Relaxed structures from a DFT study of N on O's site in amorphous In-Zn oxide (In:Zn = 1:2)

They can include metastable forms and reference structures, such as a clean host or a free molecule. Learned potentials proposed many of the starting structures, and made any amorphous part.

A periodic cell (In24NO83Zn48, charge +1), relaxed in r2SCAN:
156
Lattice="12.4829 0 0 0 12.4829 0 0 0 12.4829" pbc="T T T"
Zn 11.414 10.328 0.016
In 4.887 7.946 0.271
O 2.378 4.544 0.548
O 11.778 3.034 0.576
O 8.228 3.666 0.62
Zn 12.461 1.255 0.71
In 8.462 8.919 0.661
O 8.908 6.799 0.809
O 11.262 8.537 0.821
Zn 5.485 11.46 0.835
O 2.076 1.665 0.905
O 2.833 7.804 0.926
O 7.399 11.201 0.853
O 5.041 2.752 1.125
O 5.722 6.013 1.07
O 2.146 10.874 1.064
Zn 10.072 3.711 1.176
O 11.197 5.542 1.327
Zn 4.248 4.569 1.363
In 0.554 4.585 1.584
O 5.044 9.673 1.685
O 10.79 11.434 1.727
Zn 6.84 3.034 1.941
Zn 3.646 1.714 2.126
Zn 12.258 7.915 2.316
In 0.444 11.38 2.284
O 4.615 12.476 2.408
O 12.359 0.905 2.682
In 9.552 6.138 2.748
O 8.347 9.139 2.723
In 8.11 11.858 2.667
O 0.969 6.481 2.779
Zn 2.774 7.301 2.806
In 3.463 10.67 2.794
O 7.485 1.393 3.025
N 10.114 11.462 3.041
O 9.702 3.984 3.066
O 3.71 5.578 3.061
Zn 5.751 6.003 3.103
Zn 6.423 9.313 3.071
O 12.425 9.624 3.323
O 6.233 4.168 3.413
O 0.617 3.836 3.518
Zn 1.162 1.857 3.67
O 1.959 11.755 3.726
O 3.023 2.444 3.844
O 10.844 7.444 3.765
In 10.241 9.484 3.817
Zn 5.74 0.618 3.877
O 2.957 8.909 3.934
Zn 11.001 0.351 4.042
Zn 8.723 2.558 4.036
O 5.666 7.759 3.956
O 6.579 11.18 3.973
Zn 11.285 3.656 4.205
In 2.66 4.47 4.446
O 8.339 6.204 4.384
Zn 0.164 6.064 4.509
O 10.497 2.018 4.846
Zn 1.182 9.245 4.774
Zn 7.038 7.268 5.258
Zn 4.328 8.441 5.313
In 5.958 3.703 5.404
O 5.331 1.585 5.48
O 11.005 5.109 5.53
Zn 1.318 12.097 5.52
O 1.044 1.633 5.679
O 0.448 7.666 5.693
O 11.726 12.074 5.735
O 7.969 3.105 5.756
Zn 6.761 10.705 5.803
O 1.345 5.12 5.94
Zn 11.01 7.477 5.912
O 10.327 9.42 5.942
In 3.137 1.895 6.033
O 3.95 3.927 6.088
In 8.851 5.127 6.13
O 6.643 5.58 6.333
O 7.15 8.907 6.26
O 3.765 6.991 6.429
O 1.182 10.312 6.402
O 3.237 12.345 6.539
O 4.702 9.922 6.621
In 11.557 1.464 6.661
Zn 7.976 1.47 6.849
Zn 5.135 0.106 6.881
Zn 11.708 10.518 6.89
O 7.062 12.195 6.991
Zn 12.192 4.772 7.054
In 1.794 6.883 7.117
O 9.619 6.955 7.144
Zn 8.873 8.764 7.08
Zn 5.254 6.285 7.437
In 2.889 10.427 7.543
O 9.745 1.256 7.657
O 11.859 3.152 7.941
Zn 3.369 4.255 7.986
Zn 6.076 9.412 8.027
O 2.684 2.43 8.126
O 8.918 4.629 8.212
O 12.299 6.362 8.368
O 2.081 8.52 8.556
O 5.056 0.887 8.709
O 7.433 2.121 8.725
Zn 9.38 2.883 8.713
O 5.262 4.596 8.704
O 2.54 5.758 8.848
O 5.518 7.67 8.847
O 8.17 9.09 8.841
O 11.656 10.167 8.818
O 12.196 0.493 8.899
In 0.862 2.245 9.117
Zn 5.601 2.694 9.062
In 9.988 6.274 9.138
Zn 7.221 4.917 9.182
In 6.984 0.031 9.26
Zn 3.34 0.857 9.448
O 2.707 11.341 9.391
Zn 10.346 0.636 9.48
O 5.947 10.708 9.478
In 0.198 8.374 9.632
In 3.605 7.541 9.686
In 9.782 9.897 9.804
Zn 0.767 5.411 9.851
O 8.953 11.884 9.902
Zn 7.084 8.024 10.084
In 0.687 11.64 10.222
O 8.061 6.349 10.251
O 10.665 7.974 10.262
Zn 4.348 10.815 10.495
O 9.889 2.314 10.553
O 0.805 3.651 10.636
O 1.865 1.002 10.699
O 4.113 2.781 10.805
Zn 4.768 4.605 10.772
O 10.769 5.243 10.793
O 6.708 4.1 10.957
Zn 11.341 3.463 11.165
O 0.744 6.854 11.211
O 3.79 9.077 11.193
O 0.61 9.75 11.189
O 4.096 6.297 11.308
O 7.053 0.939 11.381
Zn 8.061 2.623 11.355
Zn 2.332 2.872 11.787
Zn 8.302 11.866 11.78
Zn 5.264 1.632 11.934
O 9.509 10.19 11.87
O 4.406 12.238 11.914
O 6.816 8.252 11.996
In 11.075 6.835 12.109
Zn 2.304 6.321 12.225
O 12.287 12.109 12.162
In 7.467 5.644 12.26
Zn 2.126 9.319 12.314
Zn 2.539 0.028 12.457

A periodic cell (In24NO83Zn48, charge +1), relaxed in HSE06:
156
Lattice="12.4829 0 0 0 12.4829 0 0 0 12.4829" pbc="T T T"
Zn 11.402 10.331 0.019
In 4.89 7.953 0.257
O 2.352 4.548 0.546
O 11.773 3.039 0.576
O 8.221 3.661 0.622
Zn 12.466 1.258 0.727
In 8.485 8.88 0.655
O 8.869 6.773 0.845
O 11.247 8.522 0.798
O 2.082 1.659 0.897
O 2.849 7.81 0.914
O 7.396 11.25 0.866
Zn 5.481 11.463 0.862
O 5.03 2.744 1.139
O 5.706 6.01 1.051
O 2.142 10.868 1.071
Zn 10.068 3.729 1.178
O 11.198 5.553 1.315
Zn 4.228 4.56 1.358
In 0.541 4.59 1.586
O 5.04 9.669 1.692
O 10.812 11.434 1.745
Zn 6.827 3.036 1.951
Zn 3.637 1.697 2.137
Zn 12.23 7.913 2.313
In 0.457 11.37 2.295
O 4.601 12.459 2.44
O 12.383 0.885 2.691
O 8.361 9.143 2.697
In 8.133 11.879 2.654
In 9.543 6.143 2.76
O 0.959 6.485 2.761
Zn 2.763 7.297 2.788
In 3.454 10.649 2.788
O 7.498 1.397 3.032
N 10.121 11.458 3.024
O 9.697 4.004 3.065
O 3.694 5.568 3.06
Zn 5.724 6.01 3.085
Zn 6.439 9.32 3.059
O 12.415 9.621 3.316
O 6.242 4.185 3.426
O 0.603 3.853 3.513
Zn 1.139 1.887 3.689
O 1.955 11.696 3.744
O 3.01 2.45 3.849
O 10.828 7.456 3.75
In 10.237 9.492 3.808
Zn 5.762 0.602 3.884
O 2.957 8.898 3.925
Zn 11.016 0.338 4.047
Zn 8.727 2.573 4.045
O 5.679 7.764 3.956
O 6.634 11.186 3.971
Zn 11.268 3.676 4.213
In 2.673 4.463 4.45
O 8.378 6.226 4.422
Zn 0.193 6.069 4.508
O 10.503 2.017 4.834
Zn 1.181 9.247 4.767
Zn 7.034 7.266 5.259
Zn 4.323 8.443 5.312
In 5.962 3.704 5.402
O 5.327 1.584 5.478
O 11.004 5.123 5.535
Zn 1.317 12.096 5.528
O 1.05 1.625 5.68
O 0.446 7.662 5.695
O 7.967 3.119 5.762
Zn 6.856 10.72 5.794
O 11.719 12.085 5.755
O 1.363 5.127 5.923
Zn 10.995 7.469 5.886
O 10.306 9.415 5.921
In 3.139 1.889 6.024
O 3.958 3.913 6.078
In 8.846 5.138 6.152
O 6.638 5.579 6.331
O 7.145 8.916 6.272
O 3.755 6.993 6.431
O 1.174 10.309 6.403
In 11.551 1.475 6.649
O 4.666 9.918 6.633
O 3.23 12.357 6.567
Zn 5.137 0.109 6.892
Zn 7.977 1.482 6.862
Zn 11.695 10.507 6.881
Zn 12.198 4.786 7.049
O 7.068 12.201 6.99
In 1.794 6.883 7.116
Zn 8.869 8.742 7.091
O 9.634 6.949 7.166
Zn 5.243 6.28 7.435
In 2.87 10.425 7.541
O 9.754 1.28 7.659
O 11.903 3.139 7.907
Zn 3.375 4.241 7.981
Zn 6.048 9.41 8.013
O 2.68 2.419 8.114
O 8.915 4.64 8.222
O 12.321 6.36 8.363
O 2.073 8.51 8.56
O 5.065 0.876 8.723
O 7.429 2.115 8.729
Zn 9.357 2.889 8.727
O 5.267 4.587 8.699
O 2.557 5.76 8.834
O 5.511 7.669 8.849
O 11.629 10.143 8.809
O 12.198 0.488 8.929
O 8.192 9.076 8.858
In 0.865 2.233 9.106
Zn 5.598 2.681 9.111
Zn 7.217 4.925 9.193
In 9.97 6.283 9.158
In 6.987 0.028 9.26
Zn 3.321 0.826 9.394
O 2.699 11.327 9.387
Zn 10.338 0.643 9.477
O 5.957 10.711 9.466
In 0.195 8.382 9.623
In 3.603 7.549 9.677
Zn 0.79 5.415 9.84
In 9.783 9.891 9.815
O 8.952 11.877 9.904
Zn 7.078 8.029 10.091
In 0.692 11.651 10.24
O 8.053 6.351 10.276
O 10.677 7.968 10.264
Zn 4.363 10.82 10.491
O 9.889 2.322 10.552
O 0.803 3.642 10.609
O 1.876 1 10.684
O 4.121 2.8 10.809
Zn 4.772 4.625 10.754
O 10.765 5.25 10.792
O 6.708 4.104 10.959
Zn 11.348 3.47 11.161
O 0.75 6.856 11.203
O 3.797 9.077 11.181
O 0.612 9.757 11.17
O 4.089 6.312 11.293
O 7.042 0.943 11.363
Zn 8.059 2.616 11.362
Zn 2.329 2.866 11.774
Zn 8.285 11.859 11.775
Zn 5.249 1.627 11.934
O 9.495 10.178 11.873
O 4.409 12.228 11.925
O 6.814 8.28 12.008
In 11.119 6.827 12.091
Zn 2.313 6.326 12.225
O 12.301 12.106 12.172
In 7.465 5.624 12.272
Zn 2.136 9.328 12.299
Zn 2.542 0.024 12.455

A periodic cell (In24NO83Zn48, net moment 1 μB), relaxed in r2SCAN:
156
Lattice="12.4829 0 0 0 12.4829 0 0 0 12.4829" pbc="T T T"
Zn 2.509 0.04 0.052
In 4.895 7.936 0.287
O 12.277 11.881 0.268
O 8.078 3.744 0.612
O 2.316 4.549 0.619
In 8.413 8.996 0.62
O 11.604 2.947 0.656
O 8.974 6.811 0.704
O 11.377 8.501 0.846
O 7.463 11.15 0.796
Zn 5.556 11.44 0.785
O 9.465 0.923 0.923
Zn 11.484 1.01 0.92
O 2.844 7.771 0.932
O 2.165 1.634 1.066
O 5.023 2.806 1.117
O 5.712 6.045 1.09
O 2.309 10.811 1.066
Zn 9.711 2.971 1.281
Zn 4.212 4.6 1.39
O 11.361 5.733 1.391
In 0.45 4.445 1.579
O 5.125 9.658 1.677
Zn 6.768 3.128 1.972
Zn 3.76 1.687 2.179
In 0.589 11.373 2.223
Zn 12.295 7.762 2.323
In 8.256 12.26 2.377
O 4.733 12.452 2.426
In 9.589 6.058 2.65
O 8.399 8.88 2.683
O 12.211 0.739 2.784
Zn 2.79 7.292 2.826
In 3.567 10.672 2.81
O 1.048 6.412 2.913
O 9.73 3.905 3.004
O 7.41 1.557 3.1
O 3.736 5.579 3.098
Zn 5.747 6.068 3.127
Zn 6.555 9.421 3.061
O 12.387 9.663 3.242
N 9.834 11.435 3.429
Zn 1.208 1.736 3.531
O 0.618 3.704 3.497
O 6.22 4.241 3.457
In 10.209 9.403 3.746
O 2.037 11.818 3.694
O 10.866 7.387 3.775
Zn 5.826 0.569 3.948
O 3.047 2.413 3.859
O 5.723 7.84 3.95
O 2.959 8.932 3.92
O 6.807 11.253 3.897
Zn 8.724 2.597 4.125
Zn 10.963 0.225 4.206
Zn 11.297 3.585 4.19
O 8.395 6.166 4.332
In 2.606 4.433 4.404
Zn 0.118 6.04 4.554
Zn 1.15 9.226 4.712
O 10.481 1.985 4.89
Zn 7.137 7.312 5.188
Zn 4.362 8.45 5.282
In 5.935 3.71 5.414
O 5.354 1.568 5.533
O 11.006 5.032 5.534
Zn 1.346 12.087 5.502
O 1.062 1.627 5.629
O 0.445 7.677 5.702
Zn 7.105 10.789 5.699
O 7.944 3.119 5.824
O 1.337 5.103 5.944
Zn 11.009 7.496 5.897
O 10.347 9.42 5.919
O 11.787 12.088 5.868
In 3.145 1.868 6.031
O 3.918 3.913 6.082
In 8.852 5.135 6.118
O 7.218 8.961 6.228
O 6.657 5.628 6.295
O 3.757 7.001 6.399
O 1.202 10.281 6.356
O 3.263 12.317 6.5
O 4.7 9.904 6.596
In 11.627 1.52 6.682
Zn 5.162 0.024 6.901
Zn 8.01 1.441 6.873
Zn 11.735 10.468 6.888
O 7.107 12.173 7.019
Zn 12.2 4.772 7.07
In 1.8 6.878 7.106
O 9.625 6.963 7.124
Zn 8.918 8.793 7.107
Zn 5.255 6.305 7.384
In 2.911 10.395 7.499
O 9.797 1.304 7.659
Zn 6.08 9.441 7.944
O 11.917 3.168 8.002
Zn 3.313 4.24 7.96
O 2.657 2.4 8.164
O 8.904 4.658 8.208
O 12.287 6.376 8.365
O 5.244 4.555 8.64
O 2.097 8.51 8.556
O 5.071 0.89 8.718
O 7.482 2.079 8.739
Zn 9.383 2.925 8.717
Zn 5.676 2.693 8.827
O 2.5 5.732 8.842
O 5.524 7.673 8.81
O 11.7 10.175 8.84
O 8.226 9.143 8.856
O 12.184 0.512 8.981
In 9.997 6.301 9.124
In 0.868 2.25 9.234
Zn 7.197 4.977 9.167
O 2.775 11.349 9.328
In 6.98 0.015 9.378
O 5.941 10.685 9.445
Zn 10.321 0.687 9.474
Zn 3.39 0.969 9.587
In 0.216 8.342 9.625
In 3.613 7.49 9.684
Zn 0.68 5.383 9.902
In 9.798 9.954 9.88
Zn 7.083 8.06 10.034
O 8.98 11.934 10.011
In 0.784 11.568 10.054
O 8.084 6.386 10.212
O 10.678 8.005 10.275
Zn 4.355 10.805 10.493
O 9.835 2.368 10.56
Zn 4.701 4.499 10.727
O 10.896 5.267 10.727
O 1.796 0.87 10.777
O 0.776 3.628 10.761
O 3.958 2.714 10.864
O 6.66 4.166 10.911
O 0.785 6.895 11.186
O 3.822 9.04 11.175
O 0.683 9.797 11.154
Zn 11.268 3.475 11.284
O 4.081 6.224 11.295
O 6.99 0.982 11.39
Zn 7.974 2.67 11.351
O 4.399 12.219 11.915
Zn 5.218 1.64 11.952
Zn 2.253 2.826 11.973
O 6.819 8.204 11.959
O 9.653 10.236 11.959
Zn 8.616 12.224 11.982
In 11.033 6.829 12.116
In 7.436 5.703 12.239
Zn 2.292 6.287 12.237
Zn 2.189 9.301 12.313
Zn 11.57 10.14 12.43

A periodic cell (In24NO83Zn48, net moment 1 μB), relaxed in HSE06:
156
Lattice="12.4829 0 0 0 12.4829 0 0 0 12.4829" pbc="T T T"
Zn 2.504 0.028 0.026
In 4.895 7.939 0.27
O 12.248 11.862 0.339
O 8.07 3.742 0.616
O 2.287 4.557 0.618
In 8.403 8.992 0.618
O 11.606 2.954 0.662
O 8.956 6.809 0.721
O 11.416 8.481 0.806
O 7.465 11.168 0.813
Zn 5.55 11.438 0.802
O 9.46 0.927 0.938
O 2.86 7.779 0.916
Zn 11.481 1.013 0.954
O 2.179 1.628 1.024
O 5.012 2.8 1.127
O 5.704 6.045 1.069
O 2.301 10.812 1.066
Zn 9.713 2.984 1.285
Zn 4.192 4.589 1.39
O 11.335 5.719 1.384
In 0.436 4.463 1.589
O 5.119 9.652 1.678
Zn 6.755 3.126 1.982
Zn 3.733 1.669 2.176
In 0.594 11.381 2.239
Zn 12.274 7.786 2.33
In 8.262 12.265 2.383
O 4.713 12.438 2.439
In 9.589 6.063 2.658
O 8.409 8.912 2.669
O 12.228 0.744 2.808
Zn 2.777 7.285 2.801
In 3.554 10.653 2.793
O 1.031 6.427 2.885
O 9.716 3.915 3.01
O 7.417 1.553 3.105
O 3.72 5.569 3.096
Zn 5.729 6.069 3.106
Zn 6.557 9.426 3.057
O 12.364 9.68 3.244
O 0.602 3.744 3.507
O 6.219 4.25 3.468
N 9.822 11.445 3.453
Zn 1.169 1.781 3.578
O 2.035 11.759 3.709
O 10.849 7.406 3.759
In 10.201 9.416 3.758
Zn 5.83 0.558 3.944
O 3.025 2.419 3.859
O 5.735 7.834 3.947
O 2.956 8.919 3.903
O 6.812 11.254 3.903
Zn 8.721 2.606 4.135
Zn 10.98 0.234 4.224
Zn 11.274 3.608 4.204
In 2.624 4.429 4.415
O 8.42 6.175 4.352
Zn 0.156 6.043 4.549
Zn 1.148 9.228 4.703
O 10.484 1.997 4.904
Zn 7.137 7.31 5.19
Zn 4.349 8.428 5.266
In 5.942 3.713 5.414
O 5.351 1.579 5.522
O 11.007 5.062 5.539
Zn 1.348 12.086 5.506
O 1.07 1.619 5.643
O 0.447 7.67 5.701
Zn 7.118 10.793 5.702
O 7.942 3.133 5.832
O 1.357 5.108 5.934
Zn 10.997 7.476 5.872
O 10.344 9.407 5.916
O 11.788 12.095 5.891
In 3.149 1.862 6.022
O 3.928 3.898 6.074
In 8.848 5.146 6.134
O 7.227 8.967 6.235
O 6.656 5.627 6.297
O 3.745 6.991 6.398
O 1.205 10.279 6.356
O 3.279 12.323 6.501
O 4.687 9.875 6.585
In 11.622 1.52 6.687
Zn 5.174 0.067 6.918
Zn 8.014 1.45 6.888
Zn 11.734 10.455 6.881
O 7.112 12.182 7.016
Zn 12.207 4.78 7.063
In 1.797 6.877 7.108
O 9.634 6.955 7.143
Zn 8.919 8.775 7.117
Zn 5.244 6.299 7.382
In 2.919 10.392 7.468
O 9.802 1.326 7.669
Zn 6.066 9.429 7.933
O 11.959 3.157 7.975
Zn 3.321 4.225 7.956
O 2.661 2.386 8.156
O 8.906 4.669 8.216
O 12.299 6.368 8.364
O 5.251 4.549 8.641
O 2.089 8.498 8.557
O 5.087 0.884 8.743
Zn 9.366 2.933 8.731
O 7.484 2.071 8.751
O 2.515 5.732 8.826
O 5.518 7.668 8.814
O 11.697 10.166 8.841
Zn 5.682 2.687 8.902
O 8.252 9.131 8.874
O 12.185 0.51 8.978
In 9.995 6.305 9.137
In 0.875 2.234 9.22
Zn 7.199 4.99 9.176
O 2.786 11.325 9.292
In 6.993 0.008 9.382
O 5.957 10.688 9.425
Zn 10.318 0.696 9.476
Zn 3.386 0.955 9.564
In 0.221 8.337 9.634
In 3.608 7.495 9.675
Zn 0.698 5.383 9.893
In 9.806 9.948 9.889
Zn 7.086 8.061 10.039
In 0.8 11.546 9.981
O 8.989 11.927 10.02
O 8.085 6.386 10.237
O 10.692 7.999 10.271
Zn 4.371 10.8 10.476
O 9.842 2.375 10.563
O 1.793 0.834 10.74
O 0.778 3.613 10.733
Zn 4.708 4.519 10.718
O 10.889 5.274 10.733
O 3.97 2.725 10.853
O 6.665 4.168 10.912
O 0.686 9.823 11.131
O 0.796 6.894 11.168
O 3.825 9.038 11.16
Zn 11.28 3.482 11.287
O 4.074 6.237 11.28
O 6.987 0.982 11.382
Zn 7.977 2.665 11.36
O 4.405 12.207 11.908
Zn 5.205 1.632 11.954
Zn 2.255 2.836 11.959
O 6.812 8.231 11.965
O 9.643 10.208 11.957
Zn 8.606 12.226 11.99
In 11.028 6.822 12.116
Zn 2.296 6.296 12.234
In 7.441 5.688 12.25
Zn 2.196 9.316 12.298
Zn 11.568 10.138 12.419

A periodic cell (In24NO83Zn48, charge -1), relaxed in r2SCAN:
156
Lattice="12.4829 0 0 0 12.4829 0 0 0 12.4829" pbc="T T T"
Zn 2.54 0.029 0.04
In 4.892 7.938 0.279
O 12.267 11.882 0.291
O 8.064 3.734 0.606
O 2.298 4.541 0.608
In 8.357 9.016 0.617
O 11.58 2.927 0.669
O 8.955 6.836 0.699
O 11.47 8.475 0.806
O 7.468 11.173 0.811
Zn 5.557 11.456 0.786
O 2.842 7.751 0.91
O 9.457 0.869 1.015
Zn 11.469 0.997 0.981
O 2.112 1.618 1.032
O 4.996 2.817 1.092
O 5.708 6.055 1.09
O 2.317 10.81 1.074
Zn 9.682 2.947 1.303
Zn 4.208 4.615 1.38
O 11.303 5.69 1.383
In 0.431 4.451 1.574
O 5.113 9.653 1.644
Zn 6.749 3.098 1.964
Zn 3.696 1.724 2.151
In 0.608 11.389 2.232
O 4.665 0.016 2.33
Zn 12.239 7.821 2.389
In 8.257 12.174 2.486
In 9.57 6.073 2.649
O 8.363 8.947 2.672
Zn 2.755 7.287 2.806
In 3.6 10.687 2.822
O 12.126 0.676 2.87
O 0.998 6.427 2.876
O 9.681 3.899 3.016
O 7.378 1.54 3.086
O 3.704 5.577 3.089
Zn 5.742 6.063 3.142
Zn 6.499 9.433 3.114
O 12.304 9.733 3.278
O 6.169 4.224 3.435
O 0.587 3.71 3.498
Zn 1.123 1.724 3.608
O 2.048 11.81 3.705
O 10.787 7.466 3.762
In 10.134 9.51 3.842
Zn 5.752 0.561 3.9
O 2.999 2.39 3.852
O 2.931 8.93 3.892
O 6.5 11.224 3.902
O 5.709 7.816 3.965
Zn 8.711 2.531 4.123
N 9.338 11.437 4.103
Zn 11.254 3.581 4.176
Zn 10.835 0.117 4.274
O 8.348 6.17 4.307
In 2.622 4.404 4.412
Zn 0.158 5.983 4.539
Zn 1.125 9.224 4.702
O 10.481 1.981 4.9
Zn 7.188 7.414 5.187
Zn 4.336 8.441 5.266
In 5.941 3.699 5.398
Zn 7.8 11.023 5.386
O 5.347 1.561 5.511
O 11.002 5.059 5.509
Zn 1.362 12.063 5.514
O 1.086 1.619 5.665
O 0.464 7.631 5.652
O 7.943 3.116 5.817
Zn 11.013 7.447 5.857
O 11.832 12.076 5.899
In 3.184 1.825 6.038
O 1.342 5.062 5.952
O 10.46 9.361 6.013
O 3.929 3.891 6.072
In 8.824 5.139 6.1
O 7.35 9.135 6.094
O 6.655 5.648 6.267
O 3.73 6.957 6.356
O 1.215 10.243 6.364
O 3.298 12.269 6.471
O 4.666 9.837 6.604
In 11.63 1.512 6.675
Zn 5.24 12.354 6.772
Zn 8.025 1.417 6.852
Zn 11.774 10.468 6.937
O 7.181 12.131 6.932
Zn 12.179 4.761 7.057
In 1.787 6.864 7.099
O 9.608 6.937 7.107
Zn 8.953 8.792 7.101
Zn 5.256 6.33 7.344
In 2.918 10.364 7.509
O 9.805 1.295 7.669
Zn 6.204 9.544 7.782
Zn 3.311 4.237 7.934
O 11.922 3.16 7.997
O 2.673 2.387 8.156
O 8.896 4.645 8.197
O 12.28 6.358 8.351
O 5.082 0.851 8.624
O 5.252 4.529 8.61
O 2.085 8.484 8.561
O 7.479 2.075 8.719
Zn 5.658 2.658 8.717
Zn 9.376 2.916 8.713
O 5.529 7.706 8.743
O 2.502 5.718 8.831
O 8.239 9.148 8.838
O 11.717 10.192 8.892
O 12.183 0.512 8.997
In 9.982 6.295 9.113
In 0.882 2.238 9.222
Zn 7.185 4.976 9.15
In 6.989 0.018 9.344
O 2.781 11.334 9.323
O 5.968 10.679 9.385
Zn 10.321 0.68 9.486
Zn 3.421 0.937 9.55
In 0.22 8.338 9.648
In 3.642 7.487 9.655
Zn 0.679 5.366 9.88
In 9.793 9.952 9.898
Zn 7.051 8.078 9.983
O 8.977 11.936 10.042
In 0.791 11.563 10.06
O 8.064 6.401 10.184
O 10.677 7.995 10.263
Zn 4.391 10.78 10.454
O 9.82 2.362 10.565
Zn 4.701 4.475 10.693
O 10.863 5.256 10.729
O 1.819 0.862 10.753
O 3.949 2.698 10.845
O 0.756 3.617 10.751
O 6.659 4.186 10.907
O 0.775 6.864 11.169
O 3.828 9.032 11.154
O 0.702 9.797 11.166
Zn 7.953 2.686 11.335
Zn 11.253 3.468 11.296
O 4.086 6.207 11.265
O 6.984 0.99 11.371
Zn 5.21 1.635 11.939
O 6.803 8.208 11.92
O 4.411 12.202 11.869
Zn 2.241 2.814 11.953
O 9.658 10.211 11.976
Zn 8.596 12.257 12.018
In 11.025 6.818 12.117
In 7.43 5.716 12.226
Zn 2.295 6.274 12.207
Zn 2.203 9.302 12.32
Zn 11.575 10.14 12.441

A periodic cell (In24NO83Zn48, charge -1), relaxed in HSE06:
156
Lattice="12.4829 0 0 0 12.4829 0 0 0 12.4829" pbc="T T T"
Zn 2.531 0.015 0.017
In 4.888 7.941 0.263
O 12.234 11.863 0.363
O 8.056 3.737 0.609
O 2.267 4.55 0.61
In 8.336 9.02 0.615
O 11.582 2.935 0.678
O 8.941 6.838 0.714
O 11.549 8.45 0.76
O 7.47 11.187 0.825
Zn 5.55 11.453 0.804
O 2.855 7.757 0.895
O 9.45 0.876 1.031
Zn 11.462 1 1.016
O 2.126 1.612 0.996
O 4.984 2.81 1.104
O 5.699 6.056 1.069
O 2.3 10.81 1.072
Zn 9.682 2.961 1.305
Zn 4.189 4.603 1.38
O 11.278 5.682 1.379
In 0.415 4.471 1.588
O 5.103 9.645 1.644
Zn 6.737 3.095 1.972
Zn 3.672 1.704 2.151
In 0.603 11.392 2.252
O 4.644 12.48 2.347
Zn 12.218 7.837 2.396
In 8.262 12.173 2.496
In 9.568 6.078 2.656
O 8.368 8.971 2.656
Zn 2.739 7.277 2.781
In 3.578 10.665 2.8
O 12.14 0.682 2.896
O 0.98 6.434 2.86
O 9.669 3.908 3.02
O 7.385 1.537 3.089
O 3.689 5.565 3.086
Zn 5.724 6.063 3.119
Zn 6.497 9.436 3.109
O 12.287 9.741 3.282
O 6.171 4.233 3.445
O 0.568 3.741 3.507
Zn 1.089 1.765 3.644
O 10.766 7.485 3.747
O 2.043 11.756 3.716
In 10.127 9.521 3.848
Zn 5.759 0.551 3.895
O 2.978 2.398 3.853
O 2.925 8.915 3.874
O 6.518 11.227 3.895
O 5.718 7.809 3.959
Zn 8.706 2.542 4.131
N 9.345 11.439 4.096
Zn 11.229 3.602 4.19
Zn 10.838 0.122 4.292
O 8.376 6.175 4.328
In 2.64 4.402 4.424
Zn 0.19 5.98 4.542
Zn 1.124 9.223 4.699
O 10.482 1.99 4.916
Zn 7.186 7.411 5.184
Zn 4.316 8.405 5.245
In 5.948 3.705 5.397
Zn 7.802 11.025 5.387
O 5.343 1.575 5.496
O 11.001 5.083 5.514
Zn 1.36 12.064 5.514
O 1.095 1.607 5.679
O 0.464 7.624 5.657
O 7.941 3.132 5.826
Zn 11 7.437 5.837
O 1.359 5.06 5.943
O 11.831 12.085 5.92
In 3.186 1.82 6.026
O 10.453 9.351 6.007
O 3.94 3.874 6.065
In 8.818 5.152 6.118
O 7.359 9.133 6.102
O 6.654 5.647 6.271
O 3.714 6.926 6.344
O 1.219 10.247 6.362
O 3.327 12.275 6.471
O 4.644 9.779 6.597
In 11.628 1.512 6.679
Zn 5.26 12.422 6.797
Zn 8.04 1.431 6.868
Zn 11.77 10.455 6.927
O 7.193 12.149 6.931
Zn 12.184 4.767 7.051
In 1.784 6.859 7.101
O 9.615 6.931 7.127
Zn 8.953 8.779 7.112
Zn 5.243 6.327 7.34
In 2.929 10.365 7.476
O 9.816 1.318 7.683
Zn 6.189 9.539 7.766
Zn 3.319 4.221 7.929
O 11.963 3.148 7.971
O 2.675 2.373 8.149
O 8.898 4.656 8.207
O 12.29 6.345 8.347
O 5.258 4.525 8.611
O 2.079 8.472 8.558
O 5.102 0.855 8.651
O 7.49 2.066 8.736
Zn 9.371 2.927 8.729
O 5.523 7.694 8.749
Zn 5.676 2.659 8.777
O 2.518 5.716 8.815
O 8.264 9.142 8.857
O 11.713 10.183 8.89
O 12.185 0.51 8.999
In 9.984 6.301 9.127
In 0.889 2.223 9.211
Zn 7.189 4.995 9.16
O 2.793 11.315 9.286
In 7.006 0.013 9.352
O 5.979 10.69 9.361
Zn 10.319 0.688 9.493
Zn 3.418 0.93 9.53
In 3.636 7.492 9.648
In 0.227 8.335 9.656
Zn 0.702 5.366 9.867
In 9.803 9.945 9.909
Zn 7.053 8.081 9.985
In 0.81 11.544 9.988
O 8.987 11.93 10.06
O 8.069 6.406 10.209
O 10.694 7.989 10.258
Zn 4.403 10.777 10.438
O 9.828 2.371 10.572
O 1.818 0.828 10.72
O 0.758 3.603 10.724
Zn 4.707 4.492 10.684
O 10.854 5.266 10.74
O 3.955 2.711 10.84
O 6.664 4.196 10.908
O 0.793 6.863 11.145
O 3.828 9.031 11.142
O 0.708 9.825 11.14
Zn 7.953 2.688 11.34
Zn 11.267 3.477 11.301
O 4.077 6.219 11.251
O 6.98 0.995 11.366
Zn 5.194 1.629 11.939
Zn 2.24 2.825 11.944
O 6.791 8.233 11.924
O 4.417 12.191 11.867
O 9.654 10.171 11.977
Zn 8.584 12.27 12.031
In 11.018 6.815 12.118
In 7.435 5.708 12.237
Zn 2.298 6.281 12.204
Zn 2.202 9.311 12.308
Zn 11.576 10.135 12.431
